Relaxed structures from a DFT study of a vacancy of Ga in free-standing monolayer GaS

They can include metastable forms and reference structures, such as a clean host or a free molecule. Learned potentials proposed many of the starting structures, and made any amorphous part.

A slab (Ga71S72, charge -2, net moment 1 μB), relaxed in HSE06:
143
Lattice="21.5908 0 0 -10.7954 18.6982 0 0 0 21" pbc="T T F"
S 0 2.083 8.179
S 3.598 2.078 8.199
S 7.2 2.076 8.236
S 10.795 2.078 8.244
S 14.391 2.077 8.237
S 17.992 2.078 8.199
S -1.815 5.23 8.205
S 1.814 5.23 8.204
S 5.398 5.197 8.236
S 8.997 5.195 8.244
S 12.594 5.195 8.243
S 16.192 5.197 8.236
S -3.603 8.322 8.234
S 0 8.328 8.23
S 3.604 8.322 8.233
S 7.197 8.31 8.244
S 10.795 8.31 8.243
S 14.394 8.31 8.243
S -5.39 11.417 8.234
S -1.797 11.428 8.236
S 1.797 11.429 8.236
S 5.391 11.417 8.234
S 8.994 11.426 8.237
S 12.598 11.426 8.237
S -7.173 14.512 8.206
S -3.583 14.534 8.231
S 0 14.54 8.236
S 3.584 14.535 8.231
S 7.175 14.512 8.207
S 10.796 14.544 8.2
S -8.989 17.656 8.171
S -5.359 17.655 8.206
S -1.787 17.658 8.234
S 1.787 17.658 8.234
S 5.359 17.656 8.207
S 8.989 17.656 8.171
Ga -1.709 3.066 9.204
Ga 1.708 3.066 9.204
Ga -8.994 15.69 9.203
Ga 8.994 15.69 9.204
Ga -7.288 18.644 9.201
Ga 7.288 18.645 9.203
Ga 5.357 3.093 9.28
Ga 8.986 3.11 9.303
Ga 12.605 3.11 9.303
Ga 16.234 3.093 9.28
Ga -3.581 6.229 9.29
Ga 0.001 6.216 9.262
Ga 3.581 6.23 9.289
Ga 7.185 6.228 9.303
Ga 10.795 6.233 9.307
Ga 14.405 6.228 9.303
Ga -1.799 9.347 9.297
Ga 1.799 9.347 9.296
Ga -5.393 9.352 9.304
Ga 5.393 9.352 9.304
Ga 8.995 9.362 9.303
Ga 12.596 9.362 9.302
Ga -7.191 12.482 9.291
Ga -3.6 12.466 9.297
Ga 0 12.466 9.301
Ga 3.6 12.467 9.297
Ga 7.191 12.482 9.291
Ga 10.796 12.514 9.281
Ga -5.411 15.59 9.263
Ga -1.801 15.583 9.297
Ga 1.801 15.583 9.297
Ga 5.412 15.59 9.263
Ga -3.61 18.685 9.291
Ga 0 18.693 9.305
Ga 3.61 18.685 9.292
Ga -0.001 -0.001 11.674
Ga -1.794 3.117 11.669
Ga 1.795 3.117 11.67
Ga 5.374 3.102 11.739
Ga 16.217 3.103 11.739
Ga 0 6.221 11.729
Ga 3.586 6.229 11.749
Ga 10.795 12.493 11.74
Ga -8.993 15.586 11.668
Ga -5.408 15.588 11.73
Ga 5.408 15.588 11.73
Ga 8.993 15.586 11.669
Ga -7.2 18.693 11.668
Ga 7.199 18.694 11.668
Ga 8.987 3.11 11.763
Ga 12.603 3.11 11.763
Ga -3.585 6.228 11.75
Ga 7.187 6.229 11.763
Ga 10.795 6.233 11.767
Ga 14.404 6.229 11.762
Ga -1.799 9.346 11.758
Ga 1.799 9.346 11.758
Ga -5.394 9.351 11.764
Ga 5.394 9.351 11.764
Ga 8.995 9.36 11.762
Ga 12.596 9.36 11.762
Ga -7.193 12.479 11.751
Ga -3.601 12.468 11.759
Ga 0 12.466 11.762
Ga 3.601 12.468 11.758
Ga 7.194 12.478 11.751
Ga -1.802 15.583 11.759
Ga 1.802 15.583 11.758
Ga -3.608 18.689 11.751
Ga 0 18.694 11.764
Ga 3.608 18.689 11.751
S 0.001 2.104 12.777
S 3.583 2.068 12.788
S 7.189 2.074 12.818
S 10.796 2.077 12.829
S 14.402 2.075 12.819
S 18.008 2.068 12.788
S -1.796 5.191 12.807
S 1.796 5.192 12.806
S 5.39 5.188 12.818
S 8.994 5.193 12.829
S 12.597 5.193 12.829
S 16.2 5.188 12.818
S -3.597 8.311 12.828
S 0 8.307 12.815
S 3.597 8.311 12.828
S 7.197 8.311 12.829
S 10.796 8.313 12.829
S 14.394 8.311 12.828
S -5.395 11.427 12.829
S -1.799 11.427 12.826
S 1.799 11.427 12.826
S 5.396 11.427 12.829
S 8.997 11.435 12.819
S 12.593 11.435 12.818
S -7.197 14.547 12.806
S -3.601 14.545 12.816
S 0 14.543 12.826
S 3.602 14.545 12.815
S 7.197 14.547 12.806
S 10.795 14.562 12.788
S -8.972 17.645 12.777
S 8.972 17.645 12.778
S -5.402 17.658 12.805
S -1.798 17.658 12.829
S 1.799 17.658 12.829
S 5.402 17.658 12.806

A slab (Ga71S72, charge +2, net moment 1 μB), relaxed in HSE06:
143
Lattice="21.5908 0 0 -10.7954 18.6982 0 0 0 21" pbc="T T F"
S -8.92 17.817 7.718
S 3.681 2.186 7.977
S -5.218 17.623 7.989
S 7.266 2.102 8.151
S -1.847 5.255 8.188
S 1.816 5.342 8.169
S 5.45 5.273 8.162
S 0.001 8.378 8.234
S 3.639 8.402 8.241
S -7.113 14.474 8.235
S -3.532 14.521 8.226
S -1.7 17.659 8.224
S 17.985 2.023 8.344
S 10.845 2.085 8.271
S 9.028 5.224 8.26
S 12.607 5.198 8.31
S 16.188 5.185 8.327
S -3.615 8.336 8.294
S 10.799 8.334 8.331
S 14.386 8.316 8.326
S 7.23 8.374 8.3
S -5.41 11.43 8.311
S -1.782 11.447 8.28
S 1.844 11.476 8.307
S 0.07 14.555 8.29
S 1.885 17.667 8.34
S -0.027 2.045 8.441
S 14.423 2.066 8.361
S 12.572 11.434 8.363
S 5.464 11.512 8.374
S 9.029 11.499 8.437
S 3.686 14.59 8.405
Ga -8.926 15.771 8.362
S 10.763 14.598 8.505
S 7.303 14.669 8.511
S 5.52 17.674 8.456
Ga -7.12 18.688 8.782
Ga 1.799 3.179 8.869
Ga 7.266 0.015 9.192
Ga 5.457 3.17 9.154
Ga -0.052 6.291 9.245
Ga 3.661 6.309 9.242
Ga -5.302 15.638 9.195
Ga 10.852 0.015 9.345
Ga 9.032 3.131 9.294
Ga -1.813 3.196 9.26
Ga 7.227 6.267 9.311
Ga -1.799 9.373 9.34
Ga 1.814 9.383 9.328
Ga -3.578 12.468 9.341
Ga -1.742 15.592 9.308
S 9.367 17.902 9.295
Ga 12.61 3.123 9.384
Ga 16.211 3.118 9.415
Ga 10.809 6.235 9.371
Ga 14.391 6.228 9.389
Ga -3.605 6.254 9.352
Ga 12.596 9.322 9.414
Ga 16.19 9.345 9.382
Ga 5.426 9.398 9.372
Ga 9.011 9.363 9.418
Ga 14.391 12.414 9.397
Ga 0.023 12.483 9.36
Ga 3.625 12.496 9.427
Ga 1.837 15.599 9.411
Ga 14.446 0.008 9.453
Ga 7.227 12.534 9.503
Ga 10.843 12.453 9.512
Ga 5.434 15.625 9.548
Ga 17.962 0.101 9.648
Ga 9.03 15.623 9.732
Ga 3.741 0.01 11.235
Ga 10.3 18.454 11.364
Ga 1.738 3.018 11.504
S -9.193 17.353 11.455
Ga 5.4 3.112 11.613
Ga 7.191 0.012 11.663
Ga 19.649 3.148 11.713
Ga -0.066 6.232 11.703
Ga 3.605 6.211 11.693
Ga -5.366 15.628 11.66
Ga 10.772 0.012 11.807
Ga 8.984 3.113 11.759
Ga 12.572 3.12 11.846
Ga 7.181 6.207 11.776
Ga 10.785 6.211 11.835
Ga 17.989 6.227 11.821
Ga -1.805 9.346 11.805
Ga 1.785 9.33 11.79
Ga 5.374 9.315 11.835
Ga 16.193 9.325 11.845
Ga -3.601 12.464 11.8
Ga -0.013 12.463 11.823
Ga -1.804 15.59 11.77
Ga 14.353 0 11.923
Ga 16.171 3.126 11.886
Ga 14.382 6.224 11.851
Ga 8.976 9.299 11.879
Ga 12.589 9.294 11.88
Ga 3.571 12.449 11.887
Ga 14.378 12.369 11.855
Ga 1.766 15.584 11.873
Ga 7.149 12.441 11.965
Ga 10.787 12.367 11.98
Ga 5.345 15.584 12.016
Ga 17.821 0.046 12.088
Ga 8.876 15.475 12.16
S -0.064 1.812 12.35
S 3.514 1.945 12.494
S 1.755 5.052 12.6
Ga 12.482 15.469 12.579
S -5.525 17.707 12.654
S 7.13 2.061 12.752
S 5.35 5.121 12.777
S 3.56 8.233 12.847
S -0.005 8.263 12.839
S -3.651 14.579 12.813
S -1.873 17.675 12.815
S 10.747 2.081 12.877
S 14.362 2.096 12.947
S -1.779 5.167 12.861
S 8.961 5.166 12.858
S 12.578 5.191 12.918
S 16.192 5.214 12.916
S -3.587 8.302 12.893
S 7.161 8.254 12.901
S 10.782 8.276 12.938
S 14.401 8.297 12.933
S -5.388 11.426 12.905
S -1.818 11.426 12.879
S 1.762 11.388 12.9
S -7.133 14.537 12.88
S -0.054 14.543 12.895
S 1.73 17.665 12.936
S 17.984 2.16 13.027
S 5.349 11.364 12.961
S 8.968 11.368 12.997
S 12.617 11.377 12.993
S 3.526 14.516 12.987
S 8.942 17.645 13.017
S 5.286 17.651 13.124
S 7.084 14.466 13.157
S 10.69 14.401 13.282

A slab (Ga71S72, charge +1, net moment 2 μB), relaxed in HSE06:
143
Lattice="21.5908 0 0 -10.7954 18.6982 0 0 0 21" pbc="T T F"
S 7.128 14.461 8.003
S 5.281 17.63 7.979
S 3.546 14.511 8.14
S 10.862 14.483 8.086
S 8.936 17.613 8.104
S 10.751 2.078 8.228
S 14.354 2.091 8.159
S 17.967 2.151 8.171
S 12.572 5.199 8.213
S 16.175 5.23 8.192
S -3.595 8.316 8.231
S 7.175 8.275 8.23
S 10.787 8.296 8.212
S 14.39 8.314 8.218
S -5.394 11.426 8.237
S -1.81 11.414 8.249
S 1.773 11.396 8.219
S 5.367 11.375 8.179
S 8.992 11.391 8.175
S 12.611 11.406 8.212
S -7.195 14.544 8.244
S -0.042 14.535 8.219
S 1.738 17.659 8.18
S 7.145 2.07 8.3
S 5.357 5.155 8.316
S 8.964 5.181 8.253
S -0.006 8.276 8.284
S 3.571 8.258 8.278
S -3.628 14.551 8.271
S -1.861 17.66 8.257
S 1.763 5.112 8.356
S -1.788 5.189 8.397
S 3.521 2.049 8.494
S -5.501 17.665 8.461
S -9.21 17.658 8.709
S -0.062 1.897 8.807
Ga 8.954 15.434 9.023
Ga 7.048 18.664 9.017
Ga 5.378 15.566 9.112
Ga 16.123 3.152 9.231
Ga 3.585 12.447 9.243
Ga 7.173 12.442 9.196
Ga 10.79 12.442 9.233
Ga 1.777 15.574 9.241
Ga 3.571 18.687 9.188
Ga 10.763 0 9.289
Ga 8.976 3.116 9.33
Ga 12.564 3.12 9.266
Ga 7.179 6.223 9.334
Ga 10.777 6.232 9.293
Ga 14.367 6.244 9.28
Ga 17.927 6.271 9.321
Ga -1.806 9.344 9.328
Ga 1.792 9.344 9.329
Ga 5.386 9.326 9.297
Ga 8.984 9.329 9.272
Ga 12.584 9.337 9.284
Ga 16.184 9.349 9.296
Ga -3.603 12.458 9.319
Ga -0.007 12.46 9.296
Ga 14.393 12.45 9.302
Ga -1.816 15.579 9.322
Ga 7.195 0.016 9.388
Ga 5.405 3.118 9.435
Ga 19.684 3.117 9.356
Ga 3.575 6.208 9.391
Ga 0.039 6.252 9.424
Ga 12.568 15.411 9.395
Ga -5.423 15.515 9.395
Ga -7.29 18.685 9.499
Ga 1.808 3.156 9.626
Ga 10.399 18.447 9.676
Ga 18.01 0.015 11.434
Ga 9.08 15.549 11.452
Ga 5.447 15.608 11.582
Ga 12.598 3.117 11.729
Ga 16.16 3.148 11.687
Ga 14.376 6.24 11.745
Ga 8.997 9.36 11.733
Ga 12.583 9.351 11.744
Ga 3.626 12.49 11.703
Ga 7.227 12.522 11.663
Ga 10.797 12.49 11.703
Ga 1.833 15.591 11.699
Ga 3.668 18.695 11.658
Ga 7.277 0.019 11.839
Ga 10.837 0.002 11.751
Ga 9.014 3.125 11.794
Ga 10.793 6.241 11.756
Ga 7.204 6.251 11.798
Ga 17.935 6.286 11.772
Ga -1.798 9.364 11.79
Ga 1.818 9.386 11.792
Ga 5.423 9.387 11.757
Ga 16.186 9.354 11.76
Ga -7.186 12.452 11.77
Ga -3.585 12.458 11.783
Ga 0.022 12.479 11.758
Ga -8.938 15.528 11.847
Ga -1.77 15.581 11.784
S 9.423 17.905 11.767
Ga 5.437 3.138 11.891
Ga 0.056 6.293 11.882
Ga 3.609 6.267 11.858
Ga -5.383 15.513 11.853
Ga -1.727 3.143 12.07
Ga 1.769 3.187 12.062
Ga -7.178 18.667 12.151
S 17.966 2.011 12.666
S 3.676 14.59 12.716
S 7.279 14.659 12.652
S -9.038 17.637 12.671
S 5.534 17.671 12.666
S 10.827 2.075 12.824
S 14.414 2.058 12.756
S 9.01 5.206 12.847
S 12.594 5.187 12.808
S 16.174 5.183 12.817
S -1.838 5.289 12.844
S 7.21 8.342 12.831
S 10.789 8.322 12.814
S 14.383 8.312 12.815
S -5.391 11.414 12.836
S -1.776 11.441 12.84
S 12.574 11.436 12.795
S 1.84 11.476 12.82
S 5.442 11.495 12.77
S 8.992 11.46 12.754
S 0.054 14.559 12.813
S 10.737 14.573 12.768
S 1.882 17.668 12.758
S 0.006 2.076 12.883
S 7.246 2.085 12.918
S 5.421 5.23 12.912
S -3.613 8.336 12.854
S 0.01 8.377 12.891
S 3.63 8.374 12.858
S -7.166 14.474 12.923
S -3.549 14.523 12.876
S -5.291 17.618 12.895
S -1.725 17.654 12.865
S 3.647 2.107 12.992
S 1.831 5.306 13.021

A slab (Ga71S72, charge +1), relaxed in HSE06:
143
Lattice="21.5908 0 0 -10.7954 18.6982 0 0 0 21" pbc="T T F"
S 10.766 14.379 7.793
S 7.064 14.424 7.871
S 5.243 17.641 7.926
S 8.822 17.599 7.873
S -7.121 14.494 8.041
S 14.36 2.095 8.149
S 18.002 2.177 8.091
S 5.337 11.335 8.124
S 8.96 11.337 8.08
S 12.613 11.372 8.11
S 3.513 14.498 8.084
S 10.742 2.076 8.235
S 12.576 5.187 8.197
S 16.193 5.212 8.19
S 7.155 8.229 8.212
S -3.583 8.287 8.212
S 10.781 8.267 8.17
S 14.401 8.288 8.173
S -5.372 11.394 8.167
S -1.803 11.398 8.21
S 1.76 11.37 8.19
S -3.616 14.546 8.235
S -0.055 14.531 8.194
S -9.324 17.575 8.155
S 1.708 17.659 8.158
S -1.777 5.156 8.293
S 8.955 5.157 8.264
S -0.003 8.242 8.278
S 3.559 8.21 8.271
S -1.902 17.671 8.294
S 7.124 2.055 8.37
S 1.757 5.051 8.416
S 5.336 5.087 8.375
S -5.533 17.667 8.44
S -0.055 1.914 8.604
S 3.495 1.974 8.609
Ga 8.913 15.429 8.797
Ga 17.821 0.015 8.923
Ga 12.513 15.379 8.909
Ga 5.355 15.565 9.023
Ga 7.149 12.423 9.094
Ga 10.766 12.417 9.078
Ga 16.184 3.121 9.21
Ga 8.972 9.3 9.22
Ga 12.592 9.312 9.216
Ga 3.57 12.433 9.194
Ga 14.402 12.43 9.17
Ga 1.768 15.57 9.209
Ga -7.523 18.495 9.214
Ga 3.553 18.69 9.157
Ga 10.759 0.002 9.292
Ga 12.581 3.115 9.258
Ga 7.168 6.193 9.344
Ga 10.786 6.215 9.277
Ga 14.391 6.223 9.257
Ga 17.993 6.219 9.298
Ga -1.8 9.323 9.301
Ga 1.782 9.315 9.314
Ga 5.366 9.298 9.27
Ga 16.198 9.32 9.251
Ga -3.596 12.435 9.265
Ga -0.01 12.446 9.265
Ga -5.431 15.51 9.302
Ga -1.815 15.569 9.309
Ga 10.364 18.464 9.324
Ga 7.156 0.008 9.44
Ga 8.985 3.108 9.357
Ga -0.022 6.196 9.418
Ga 3.547 6.173 9.419
Ga 5.384 3.068 9.522
Ga 19.698 3.126 9.452
Ga 1.718 3.07 9.67
Ga 9.102 15.61 11.218
Ga 18.052 0.085 11.347
Ga -8.904 15.432 11.337
S -8.448 17.962 11.328
Ga 5.463 15.619 11.487
S 9.551 17.931 11.497
Ga -7.19 12.46 11.644
Ga 7.238 12.546 11.556
Ga 10.811 12.537 11.553
Ga 3.692 18.696 11.623
Ga 12.631 3.118 11.719
Ga 16.235 3.101 11.678
Ga 10.817 6.249 11.74
Ga 14.406 6.228 11.719
Ga 5.421 9.394 11.728
Ga 9.015 9.384 11.679
Ga 12.596 9.353 11.676
Ga 16.188 9.35 11.713
Ga -3.584 12.452 11.727
Ga 0.023 12.473 11.728
Ga 3.63 12.492 11.653
Ga 1.847 15.589 11.669
Ga 10.877 0.008 11.751
Ga 9.055 3.141 11.821
Ga -3.594 6.245 11.761
Ga 7.224 6.275 11.805
Ga -1.8 9.358 11.763
Ga 1.81 9.375 11.775
Ga -5.38 15.531 11.767
Ga -1.757 15.574 11.767
Ga 7.329 0.044 11.896
Ga -1.725 3.113 11.92
Ga -0.015 6.253 11.887
Ga 3.586 6.269 11.877
Ga 5.484 3.183 11.975
Ga 1.639 3.143 12.112
S 7.352 14.7 12.495
S 10.828 14.718 12.516
Ga 3.874 0.137 12.639
S 9.029 11.525 12.648
S 5.583 17.663 12.571
S 14.438 2.049 12.73
S 17.991 1.961 12.718
S 5.472 11.522 12.703
S 12.568 11.482 12.675
S -7.267 14.581 12.723
S 3.708 14.593 12.658
S 1.912 17.658 12.741
S 10.86 2.075 12.835
S 12.613 5.194 12.793
S 16.193 5.167 12.779
S -3.622 8.341 12.812
S 14.382 8.325 12.77
S 7.234 8.382 12.805
S 10.803 8.351 12.769
S -5.423 11.452 12.763
S -1.787 11.451 12.807
S 1.848 11.48 12.784
S -3.579 14.527 12.824
S 0.063 14.554 12.79
S 9.034 5.228 12.855
S -1.85 5.251 12.909
S 5.44 5.276 12.948
S 0.002 8.373 12.867
S 3.636 8.39 12.853
S -1.688 17.643 12.871
S 7.287 2.098 12.981
S 1.81 5.3 13.013
S -0.064 2.121 13.072
S -5.18 17.556 13.076
S 3.665 2.244 13.207

A slab (Ga71S72, charge +2, net moment 1 μB), relaxed in HSE06:
143
Lattice="21.5908 0 0 -10.7954 18.6982 0 0 0 21" pbc="T T F"
S 7.059 14.419 7.847
S 10.767 14.378 7.775
S 8.834 17.591 7.845
S 5.222 17.626 7.873
S -7.128 14.5 8.027
S 14.336 2.093 8.1
S 17.961 2.156 8.104
S 16.175 5.228 8.138
S 10.775 8.272 8.147
S 5.332 11.333 8.103
S 8.956 11.339 8.059
S -5.378 11.4 8.15
S 12.609 11.375 8.088
S 3.504 14.491 8.061
S 1.698 17.658 8.133
S 10.729 2.077 8.21
S 8.948 5.16 8.242
S 12.564 5.191 8.171
S 7.151 8.232 8.194
S -3.589 8.299 8.186
S 14.393 8.298 8.151
S -1.808 11.396 8.198
S 1.754 11.369 8.175
S -3.623 14.549 8.219
S -0.064 14.53 8.175
S -9.334 17.585 8.163
S -0.006 8.244 8.26
S 3.556 8.213 8.264
S -1.911 17.672 8.274
S 7.118 2.057 8.354
S 1.765 5.057 8.406
S 5.334 5.092 8.364
S -1.784 5.172 8.385
S -5.544 17.672 8.434
S 3.493 1.975 8.597
S -0.05 1.908 8.727
Ga 8.911 15.406 8.775
Ga 12.509 15.373 8.9
Ga 7.01 18.645 8.874
Ga 5.344 15.553 8.995
Ga 7.145 12.417 9.074
Ga 10.762 12.412 9.06
Ga 3.543 18.685 9.119
Ga 12.56 3.118 9.229
Ga 16.111 3.15 9.166
Ga 14.367 6.236 9.228
Ga 8.969 9.302 9.201
Ga 12.58 9.319 9.197
Ga 16.185 9.333 9.232
Ga 3.568 12.43 9.176
Ga 14.393 12.433 9.154
Ga 1.76 15.567 9.187
Ga -7.523 18.495 9.226
Ga 10.749 0.003 9.269
Ga 8.979 3.114 9.339
Ga 19.675 3.094 9.32
Ga 7.171 6.201 9.33
Ga 10.774 6.223 9.255
Ga 17.922 6.261 9.284
Ga -1.805 9.329 9.289
Ga 1.783 9.324 9.304
Ga 5.37 9.304 9.256
Ga -3.603 12.441 9.25
Ga -0.014 12.449 9.251
Ga -5.436 15.51 9.292
Ga -1.821 15.57 9.293
Ga 10.355 18.405 9.34
Ga 7.154 0.011 9.428
Ga 0.034 6.235 9.426
Ga 3.565 6.188 9.415
Ga 5.392 3.075 9.511
Ga 1.786 3.11 9.687
Ga 9.091 15.569 11.202
Ga 18.043 0.005 11.287
Ga 12.681 15.418 11.331
S -8.449 17.973 11.335
Ga 7.232 12.536 11.538
Ga 10.807 12.527 11.536
Ga 5.455 15.611 11.463
S 9.527 17.903 11.496
Ga 16.163 3.147 11.622
Ga 3.631 12.494 11.636
Ga 14.394 12.46 11.63
Ga 1.842 15.589 11.646
Ga 3.687 18.695 11.588
Ga 10.872 0.01 11.729
Ga 12.617 3.121 11.693
Ga 14.383 6.243 11.695
Ga 10.808 6.255 11.719
Ga 17.931 6.285 11.735
Ga 5.427 9.4 11.716
Ga 9.012 9.385 11.663
Ga 12.585 9.359 11.658
Ga 16.178 9.361 11.698
Ga -3.589 12.458 11.713
Ga 0.021 12.479 11.713
Ga 9.055 3.146 11.804
Ga 7.231 6.283 11.792
Ga -1.802 9.366 11.753
Ga 1.816 9.39 11.768
Ga -5.383 15.529 11.758
Ga -1.761 15.576 11.752
Ga 7.332 0.046 11.885
Ga 0.049 6.303 11.882
Ga 3.61 6.284 11.877
Ga 5.5 3.191 11.968
Ga -1.704 3.124 12.056
Ga 1.729 3.186 12.124
S 7.339 14.693 12.479
S 10.82 14.707 12.506
Ga 3.881 0.137 12.648
S 17.982 1.972 12.562
S 9.023 11.523 12.634
S 3.705 14.598 12.638
S 5.582 17.666 12.551
S 14.436 2.049 12.704
S 5.468 11.525 12.693
S 12.564 11.48 12.663
S -7.272 14.579 12.715
S 1.916 17.664 12.713
S 10.86 2.077 12.814
S 9.035 5.23 12.841
S 12.607 5.195 12.769
S 16.174 5.173 12.771
S -1.845 5.275 12.816
S -3.628 8.347 12.809
S 14.375 8.329 12.751
S 3.638 8.401 12.846
S 7.234 8.386 12.795
S 10.8 8.352 12.754
S -5.428 11.453 12.75
S -1.791 11.453 12.792
S 1.847 11.489 12.773
S -3.581 14.528 12.814
S 0.062 14.558 12.774
S 5.449 5.282 12.944
S 0.002 8.391 12.875
S -1.684 17.645 12.857
S -0.004 2.066 12.973
S 7.293 2.101 12.971
S 1.826 5.32 13.042
S -5.174 17.556 13.07
S 3.685 2.252 13.225

A slab (Ga71S72, net moment 1 μB), relaxed in HSE06:
143
Lattice="21.5908 0 0 -10.7954 18.6982 0 0 0 21" pbc="T T F"
S 7.129 14.462 7.98
S 5.293 17.641 7.98
S 17.996 2.166 8.109
S 3.552 14.516 8.122
S 10.873 14.502 8.107
S 8.919 17.615 8.079
S 10.76 2.081 8.211
S 14.372 2.095 8.161
S 8.974 5.181 8.233
S 12.583 5.199 8.2
S 16.189 5.221 8.194
S -3.591 8.313 8.218
S 3.575 8.26 8.243
S 7.182 8.278 8.211
S 10.794 8.297 8.2
S 14.397 8.312 8.205
S -5.391 11.431 8.218
S -1.808 11.421 8.226
S 1.777 11.399 8.197
S 5.373 11.378 8.163
S 9 11.399 8.161
S 12.616 11.409 8.194
S -0.035 14.538 8.197
S -1.854 17.664 8.242
S 1.745 17.663 8.163
S 7.147 2.071 8.29
S -1.784 5.178 8.294
S 5.367 5.155 8.29
S -0.002 8.278 8.258
S -7.202 14.564 8.292
S -3.627 14.557 8.257
S 3.537 2.043 8.378
S 1.765 5.101 8.363
S -5.495 17.677 8.362
S -0.062 1.902 8.68
S -9.18 17.694 8.681
Ga 17.855 0.019 9.01
Ga 8.944 15.453 9.01
Ga 5.386 15.575 9.096
Ga 16.181 3.129 9.224
Ga 10.8 12.449 9.223
Ga 3.588 12.451 9.222
Ga 7.178 12.451 9.179
Ga 1.782 15.579 9.222
Ga 3.577 18.69 9.179
Ga 10.767 0.002 9.272
Ga 8.975 3.111 9.31
Ga 12.577 3.118 9.254
Ga 7.182 6.217 9.311
Ga 10.785 6.227 9.277
Ga 14.386 6.236 9.268
Ga 17.979 6.245 9.294
Ga -5.397 9.349 9.278
Ga -1.8 9.346 9.301
Ga 1.795 9.338 9.301
Ga 5.385 9.323 9.272
Ga 8.989 9.333 9.253
Ga 12.594 9.34 9.268
Ga 14.398 12.448 9.293
Ga -3.601 12.466 9.3
Ga -0.004 12.463 9.273
Ga -1.811 15.584 9.3
Ga 7.164 -0.001 9.358
Ga 5.365 3.098 9.398
Ga 19.697 3.135 9.406
Ga -0.004 6.227 9.378
Ga 3.581 6.205 9.359
Ga 12.564 15.49 9.405
Ga -5.405 15.581 9.376
Ga 3.568 0.03 9.55
Ga 1.81 3.075 9.551
Ga 10.42 18.482 9.601
Ga 18.03 0.069 11.432
Ga 9.075 15.579 11.432
Ga 7.232 12.532 11.646
Ga 5.454 15.614 11.564
Ga 3.674 18.696 11.646
Ga 10.836 0.003 11.733
Ga 12.606 3.113 11.714
Ga 16.221 3.111 11.689
Ga 10.798 6.234 11.739
Ga 14.396 6.23 11.729
Ga -5.393 9.351 11.741
Ga 5.42 9.382 11.733
Ga 8.999 9.36 11.714
Ga 12.593 9.352 11.729
Ga 0.024 12.479 11.734
Ga 3.627 12.491 11.681
Ga 10.805 12.492 11.688
Ga 1.836 15.594 11.681
S 9.45 17.922 11.719
Ga 9.006 3.117 11.771
Ga 7.202 6.241 11.772
Ga -3.604 6.256 11.753
Ga 0.011 6.262 11.842
Ga 3.613 6.264 11.818
Ga -1.792 9.363 11.763
Ga 1.818 9.376 11.763
Ga -7.179 12.448 11.752
Ga -3.583 12.464 11.762
Ga -5.366 15.576 11.84
Ga -1.766 15.585 11.762
Ga -3.563 18.695 11.817
Ga -1.748 3.139 11.895
Ga 5.385 3.109 11.864
Ga -8.95 15.615 11.894
Ga 1.784 3.127 12.016
Ga -7.195 18.68 12.016
S 7.282 14.664 12.638
S 5.545 17.672 12.638
S 17.987 2.003 12.74
S 14.423 2.059 12.736
S 5.446 11.494 12.743
S 8.994 11.461 12.736
S 3.678 14.589 12.695
S 10.729 14.575 12.74
S 1.882 17.667 12.743
S 10.827 2.076 12.805
S 9.012 5.203 12.825
S 12.602 5.187 12.792
S 16.194 5.176 12.786
S -3.602 8.329 12.821
S 7.211 8.338 12.805
S 10.793 8.321 12.792
S 14.392 8.309 12.795
S 3.63 8.37 12.834
S -5.383 11.414 12.821
S -1.772 11.442 12.817
S 12.58 11.436 12.786
S 1.841 11.47 12.791
S -3.546 14.527 12.85
S 0.059 14.558 12.791
S -8.988 17.639 12.85
S -1.731 17.657 12.833
S -0.014 2.095 12.852
S 7.232 2.081 12.873
S 5.419 5.222 12.873
S -1.83 5.259 12.867
S 1.825 5.284 12.928
S 0.013 8.363 12.851
S -7.155 14.483 12.866
S -5.307 17.637 12.927
S 3.637 2.1 13.02
